Relaxed structures: amorphous In62Mg29Ga9 oxide

A learned potential made each cell by melting and quenching, and DFT then relaxed it at 0 K.

A cell of the glass, with its volume free (Ga4In26Mg12O57), relaxed in r2SCAN+rVV10:
99
Lattice="10.7745 0 0 0 10.7745 0 0 0 10.7745" pbc="T T T"
O 10.727 2.699 0.186
O 6.512 6.92 0.275
O 1.516 5.388 0.634
Mg 1.785 10.159 0.604
In 1.922 2.858 0.743
O 2.981 0.984 0.838
In 4.598 8.137 0.757
O 8.803 5.331 0.878
Ga 9.892 1.242 0.968
O 5.59 1.339 0.963
In 7.033 10.605 1.295
In 5.497 3.347 1.438
O 3.533 3.937 1.598
In 8.132 7.235 1.604
O 2.455 8.6 1.59
O 0.183 0.007 1.854
O 8.87 2.22 2.232
In 2.01 6.644 2.193
Mg 8.638 4.154 2.413
O 4.179 6.87 2.442
O 10.497 7.318 2.378
O 8.191 9.196 2.357
O 5.142 9.598 2.351
In 4.166 0.726 2.672
Mg 10.117 9.23 2.706
O 1.349 2.611 2.934
O 6.682 4.084 2.911
O 6.962 0.52 3.379
O 7.069 7.04 3.449
Mg 3.39 8.715 3.41
Mg 2.893 3.769 3.488
O 1.462 5.236 3.693
In 0.87 0.748 3.778
O 2.715 10.503 3.817
Ga 8.269 1.7 3.926
Ga 5.31 6.455 3.902
In 6.679 9.215 3.93
O 4.226 2.353 4.003
O 9.433 4.878 4.069
Mg 0.277 3.667 4.372
O 4.124 5.075 4.388
In 10.704 6.648 4.384
O 1.881 7.736 4.558
O 10.428 9.782 4.563
O 9.997 1.902 4.744
O 4.846 8.15 4.712
In 5.723 3.641 4.883
Mg 8.029 6.001 4.883
O 7.352 2.445 5.375
O 6.304 5.628 5.531
In 2.552 5.914 5.49
Mg 1.345 9.421 5.634
O 9.221 7.309 5.727
O 2.041 3.564 5.76
O 7.1 9.679 5.913
O 4.81 0.409 5.959
O 1.528 0.735 6.02
In 3.32 1.872 6.089
Mg 9.022 9.244 6.279
O 0.594 5.749 6.454
In 4.777 9.203 6.484
In 6.669 0.944 6.682
In 10.295 1.193 6.702
O 4.913 3.529 6.922
O 2.72 9.06 7.042
O 10.74 9.879 7.302
In 5.377 5.676 7.391
O 3.22 5.89 7.477
O 8.508 0.743 7.656
In 9.957 6.741 7.682
In 1.575 4.25 7.788
O 5.225 7.824 7.92
O 0.114 2.71 7.964
O 8.609 8.429 8.12
O 3.3 1.346 8.28
In 1.843 10.671 8.258
O 7.24 5.943 8.365
O 5.915 1.341 8.736
Mg 4.52 2.91 8.746
In 2.797 7.705 8.682
O 10.373 5.149 9.045
O 0.654 7.659 9.057
In 6.894 7.97 9.208
Mg 7.732 1.383 9.338
Ga 9.971 3.374 9.406
In 9.921 9.474 9.384
O 2.69 3.697 9.49
O 8.2 3.183 9.695
O 3.088 9.602 9.788
O 0.575 0.036 9.934
In 4.507 0.352 9.976
O 5.362 4.102 10.236
In 7.274 4.989 10.178
O 3.817 6.82 10.185
O 5.984 9.552 10.435
O 8.615 0.318 10.72
Mg 3.48 5.047 10.672
O 9.231 7.968 10.705
In 10.634 6.405 10.764

A cell of the glass, with its volume free (Ga4In26Mg12O57), relaxed in r2SCAN+rVV10:
99
Lattice="10.9005 0 0 0 10.9005 0 0 0 10.9005" pbc="T T T"
O 4.824 4.461 0.047
O 7.104 6.648 0.011
O 9.996 6.651 0.002
Mg 2.936 8.156 0.223
O 7.729 3.63 0.538
O 6.304 9.919 0.536
In 2.3 0.285 0.586
In 7.734 8.39 0.722
O 0.732 4.155 1.119
O 8.921 1.122 1.205
O 4.332 6.924 1.217
O 1.703 6.984 1.166
Ga 0.227 6.011 1.381
O 3.898 1.215 1.709
O 3.154 9.477 1.816
In 4.784 4.917 2.037
In 9.979 10.487 2.034
O 1.027 0.843 2.14
In 5.083 10.398 2.133
In 7.79 2.512 2.265
Mg 1.735 2.853 2.399
O 8.342 9.033 2.586
In 2.945 7.294 2.835
O 0.206 8.952 2.771
O 10.083 6.026 2.904
O 6.447 0.926 3.114
O 3.389 3.71 3.077
O 6.143 3.62 3.16
Mg 4.664 2.148 3.275
In 1.745 10.142 3.439
Mg 9.645 7.836 3.606
O 4.568 6.224 3.754
O 8.937 3.274 3.88
O 5.621 9.275 3.977
O 9.41 0.184 4.13
In 7.495 10.268 4.148
O 0.849 2.953 4.151
O 1.799 6.009 4.18
In 10.885 4.816 4.367
O 2.83 8.659 4.471
Mg 10.122 1.907 4.624
Mg 3.437 4.947 4.777
In 6.109 7.081 4.753
O 8.105 7.321 4.823
O 3.901 1.006 4.888
In 7.227 3.918 4.983
O 1.019 0.156 5.143
O 10.55 8.118 5.508
In 4.317 9.885 5.591
In 1.897 1.962 5.719
O 5.84 5.199 5.917
In 1.577 7.406 5.876
In 10.25 10.115 6.009
O 3.408 3.43 6.074
O 8.556 4.813 6.331
Mg 9.328 6.655 6.27
O 8.087 10.081 6.26
O 7.024 2.246 6.389
O 0.203 5.561 6.365
O 5.761 8.254 6.541
In 4.934 1.973 6.592
O 10.497 2.176 6.558
O 3.143 6.21 6.619
O 2.89 9.005 6.982
O 5.273 0.014 7.252
Ga 7.432 8.687 7.362
Mg 6.955 5.628 7.535
Mg 7.322 0.59 7.584
O 2.022 1.212 7.64
In 8.925 3.211 7.601
In 3.824 4.641 7.801
O 8.275 7.156 7.844
In 4.219 7.597 7.794
O 10.883 10.065 8.065
Ga 0.635 5.401 8.159
Mg 0.049 1.203 8.282
O 0.911 7.185 8.432
O 4.588 2.862 8.501
In 2.122 10.154 8.459
O 9.004 1.341 8.605
O 5.242 5.958 8.573
O 7.498 4.257 8.815
O 7.281 9.772 8.841
O 1.978 4.253 8.913
Mg 2.874 2.136 9.109
O 10.275 4.324 9.159
In 5.332 10.313 9.531
O 6.482 1.227 9.62
O 4.308 8.402 9.688
In 10.687 8.386 9.703
O 3.491 0.361 9.761
In 6.127 3.193 10.037
O 1.123 1.815 10.108
In 8.257 0.377 10.302
Ga 0.717 3.588 10.295
In 8.541 5.239 10.386
O 1.529 9.435 10.36
Mg 5.232 6.435 10.479
O 9.378 9.541 10.872

A cell of the glass, with its volume free (Ga3In27Mg13O58), relaxed in r2SCAN+rVV10:
101
Lattice="10.8566 0 0 0 10.8566 0 0 0 10.8566" pbc="T T T"
O 3.009 7.783 0.062
In 9.602 8.463 0.209
O 2.277 10.825 0.3
Mg 7.542 5.976 0.366
In 3.953 9.507 0.598
In 7.318 3.04 0.707
O 9.362 2.207 0.83
O 2.951 5.284 0.8
O 5.818 6.419 1.194
O 4.511 1.973 1.321
O 8.578 10.084 1.297
In 2.875 3.25 1.367
O 5.898 9.769 1.426
Mg 1.954 6.908 1.522
O 8.249 4.688 1.609
In 10.291 4.122 1.745
O 0.481 8.529 1.719
O 8.633 7.35 1.898
In 1.447 10.415 2.13
O 1.082 2.824 2.264
O 7.05 1.741 2.387
In 9.056 0.942 2.462
O 0.376 5.965 2.52
In 5.208 0.63 2.747
O 3.485 10.054 2.657
In 4.726 5.747 2.801
In 7.338 8.877 2.796
Mg 7.528 5.828 3.043
Ga 10.258 7.652 3.028
O 3.146 7.132 3.218
O 0.098 0.456 3.416
O 3.244 4.326 3.382
O 9.441 3.259 3.718
O 6.19 4.49 3.723
O 6.074 7.299 3.73
O 9.136 8.985 4.04
O 5.986 9.988 4.12
In 0.628 2.504 4.278
In 7.167 2.704 4.268
In 1.753 5.877 4.278
In 4.295 8.643 4.281
O 8.265 0.746 4.58
O 5.09 1.833 4.605
O 8.427 6.259 4.697
O 0.441 7.59 4.652
Ga 3.936 3.315 4.756
Mg 10.005 10.708 5.07
O 2.472 2.181 5.295
O 0.64 4.44 5.291
O 2.847 9.861 5.258
In 9.408 4.624 5.463
Mg 6.618 6.893 5.629
In 9.517 7.709 5.855
In 7.092 10.401 5.904
In 3.742 0.691 6.111
O 10.528 1.667 6.062
O 7.87 3.293 6.184
O 4.163 4.398 6.166
O 4.861 7.826 6.24
O 2.321 6.606 6.256
In 1.675 8.583 6.323
O 7.67 8.421 6.597
O 10.597 9.461 6.586
Mg 4.168 6.149 6.98
O 5.374 10.652 6.961
Ga 9.022 2.106 7.117
O 9.87 5.959 7.089
Mg 1.011 5.487 7.182
Mg 1.096 1.999 7.347
O 6.597 5.847 7.334
O 8.315 0.448 7.401
O 2.797 1.184 7.921
In 3.441 3.459 7.946
O 1.365 3.779 8.013
O 5.306 2.606 8.136
In 4.613 9.096 8.059
In 6.87 3.952 8.178
O 2.511 9.164 8.216
In 9.789 10.225 8.406
In 7.43 7.427 8.488
O 8.999 3.337 8.558
O 3.624 5.466 8.737
O 0.091 1.077 8.84
O 0.905 6.313 9.022
Mg 10.027 5.395 9.137
Mg 1.766 0.018 9.283
O 5.574 7.775 9.363
Mg 1.652 7.955 9.495
O 8.208 9.262 9.472
Mg 1.847 4.752 9.838
O 0.179 9.23 9.755
O 4.882 10.436 9.797
O 8.778 6.698 9.93
In 4.674 1.681 9.959
Mg 10.243 2.532 9.959
O 3.016 2.973 10.112
O 6.793 1.575 10.239
O 6.543 4.563 10.183
In 4.567 6.152 10.407
O 0.036 4.267 10.594
In 6.983 10.453 10.62

A cell of the glass, with its volume free (Ga4In26Mg12O57), relaxed in r2SCAN+rVV10:
99
Lattice="10.8439 0 0 0 10.8439 0 0 0 10.8439" pbc="T T T"
In 9.73 10.209 0.106
O 0.265 6.54 0.331
O 3.075 10.831 0.326
O 10.415 4.172 0.476
O 1.929 2.991 0.713
O 7.912 5.514 0.737
O 3.29 7.536 0.896
In 4.587 9.301 0.917
O 4.889 4.906 1.148
O 8.51 2.595 1.183
In 10.699 2.315 1.4
O 6.055 7.764 1.432
In 1.355 7.872 1.5
In 7.146 1.139 1.564
In 3.849 3.122 1.677
O 0.6 0.374 1.777
In 9.732 5.741 1.918
Ga 2.395 0.244 2.049
O 8.743 10.438 2.028
O 5.899 10.458 2.075
In 6.762 4.451 2.242
O 5.856 2.606 2.355
In 4.525 6.555 2.379
In 7.392 8.84 2.685
O 3.378 9.668 2.796
O 3.312 1.514 2.956
O 8.744 7.315 3.12
O 0.597 8.781 3.144
O 0.575 6.097 3.2
O 8.544 4.618 3.361
O 3.244 4.255 3.467
In 10.37 10.621 3.529
O 10.441 1.974 3.598
O 5.892 5.702 3.814
Mg 4.899 10.777 3.828
O 3.276 6.978 4.047
Ga 2.011 5.467 4.112
Mg 10.331 7.634 4.427
Mg 3.647 2.649 4.5
In 2.336 8.964 4.493
O 6.445 9.472 4.475
In 9.004 3.1 4.658
Mg 7.771 6.009 4.672
O 1.186 10.789 4.973
O 5.005 1.436 5.144
O 9.422 9.533 5.127
O 7.843 1.51 5.234
Mg 4.478 5.702 5.422
In 0.773 1.898 5.606
O 3.927 9.819 5.615
Mg 7.777 10.476 5.584
O 10.657 3.718 5.774
O 9.437 6.509 5.781
O 0.989 8.138 5.845
O 2.406 5.194 5.914
In 5.46 8.506 6.116
O 2.691 2.394 6.186
In 6.344 2.588 6.241
O 7.725 4.243 6.161
O 6.772 6.897 6.199
Mg 0.054 9.865 6.533
O 4.958 4.199 6.747
In 3.78 0.679 6.805
O 4.157 7.099 6.964
O 10.55 0.899 7.117
In 1.994 6.859 7.087
In 8.528 7.837 7.137
In 9.716 4.929 7.199
O 7.069 9.493 7.237
Mg 2.89 3.959 7.423
In 6.532 5.391 7.737
O 5.62 1.252 7.825
O 10.022 8.923 8.062
O 0.471 5.814 8.312
O 2.565 0.285 8.408
O 9.348 3.326 8.547
O 8.414 6.182 8.547
Ga 10.585 1.97 8.57
O 1.372 3.004 8.705
O 2.173 7.943 8.845
O 3.13 5.16 9.14
Mg 4.025 7.218 9.067
In 6.636 9.916 9.211
O 6.592 3.768 9.345
Ga 5.86 2.075 9.448
O 5.725 6.367 9.435
In 0.078 7.634 9.369
O 4.74 9.13 9.638
Mg 2.498 9.647 9.638
In 2.492 1.687 9.949
In 1.26 4.717 10.093
Mg 4.837 4.691 10.06
O 6.895 0.816 10.298
O 10.477 1.184 10.25
O 4.337 2.653 10.312
In 8.506 3.908 10.32
O 8.097 8.89 10.37
Mg 7.145 7.061 10.615
O 0.673 9.186 10.73

A cell of the glass, with its volume free (Ga4In26Mg12O57), relaxed in r2SCAN+rVV10:
99
Lattice="10.7146 0 0 0 10.7146 0 0 0 10.7146" pbc="T T T"
Mg 10.064 9.245 0
O 5.337 3.341 0.181
In 9.658 6.383 0.253
Mg 4.948 7.602 0.251
O 1.067 2.111 0.443
Ga 2.041 8.1 0.591
O 8.7 10.474 0.71
In 2.447 0.387 0.827
O 8.063 2.493 0.919
O 7.868 5.485 0.989
O 0.915 9.741 1.131
O 3.548 9.167 1.209
O 4.542 0.949 1.264
In 3.882 4.6 1.342
O 6.419 8.518 1.332
O 9.389 7.876 1.724
O 10.563 4.773 1.822
O 4.628 6.41 1.832
In 6.033 2.29 1.9
Ga 0.866 2.909 2.089
O 1.795 7.286 2.246
In 5.192 9.862 2.327
In 8.621 0.893 2.415
In 8.695 4.036 2.397
In 7.522 7.197 2.466
O 2.203 4.105 2.729
In 0.202 8.747 2.873
O 10.094 2.332 3.043
O 2.037 1.505 3.052
O 4.739 3.567 3.055
O 6.637 0.448 3.154
In 0.967 5.752 3.348
O 7.289 2.914 3.446
Mg 3.657 7.189 3.354
O 7.872 5.54 3.734
O 9.656 10.331 3.697
Ga 3.232 2.769 3.874
O 4.551 8.842 4.044
Mg 6.187 4.559 4.203
O 10.371 7.163 4.329
O 1.553 9.556 4.338
In 0.576 0.801 4.538
O 7.489 8.084 4.523
O 4.998 6.062 4.736
Mg 6.35 1.756 4.834
O 2.228 6.684 4.794
O 4.353 1.51 4.87
In 3.456 10.268 5.12
In 8.402 9.808 5.342
O 2.534 3.607 5.426
In 8.768 6.369 5.472
In 5.711 7.809 5.773
O 6.73 3.497 5.86
In 0.867 8.134 5.891
O 10.495 1.997 5.999
O 7.552 0.863 6.135
In 3.399 5.572 6.078
O 2.123 0.646 6.273
O 9.658 4.552 6.32
O 10.205 9.777 6.389
Mg 0.823 3.769 6.579
In 8.619 2.714 6.721
O 4.726 9.647 6.656
In 3.459 2.275 6.906
O 7.186 6.199 6.989
O 7.443 8.916 7.131
O 9.994 7.097 7.226
Ga 6.307 4.53 7.323
O 4.421 7.077 7.352
O 4.491 4.256 7.47
O 1.905 5.368 7.634
In 0.484 0.716 7.692
O 1.758 8.49 7.69
In 6.312 10.596 7.692
O 5.143 1.63 7.845
O 1.689 2.556 8.022
Mg 9.058 5.389 8.033
Mg 9.306 8.799 8.007
Mg 0.905 6.824 8.533
In 3.628 8.969 8.455
O 9.803 2.37 8.551
O 7.593 4.041 8.566
Mg 6.671 7.419 8.577
In 3.753 5.636 8.961
O 10.025 10.374 9.066
O 10.395 5.194 9.422
O 5.604 8.931 9.354
O 3.162 0.217 9.528
O 6.864 0.572 9.626
In 0.969 3.584 9.638
O 5.696 6.069 9.728
O 8.414 7.948 9.655
In 4.88 1.462 9.877
In 8.802 1.321 9.976
O 3.177 7.44 9.958
Mg 6.796 4.564 10.313
O 0.495 7.661 10.279
O 2.712 4.494 10.379
Mg 7.228 9.424 10.498
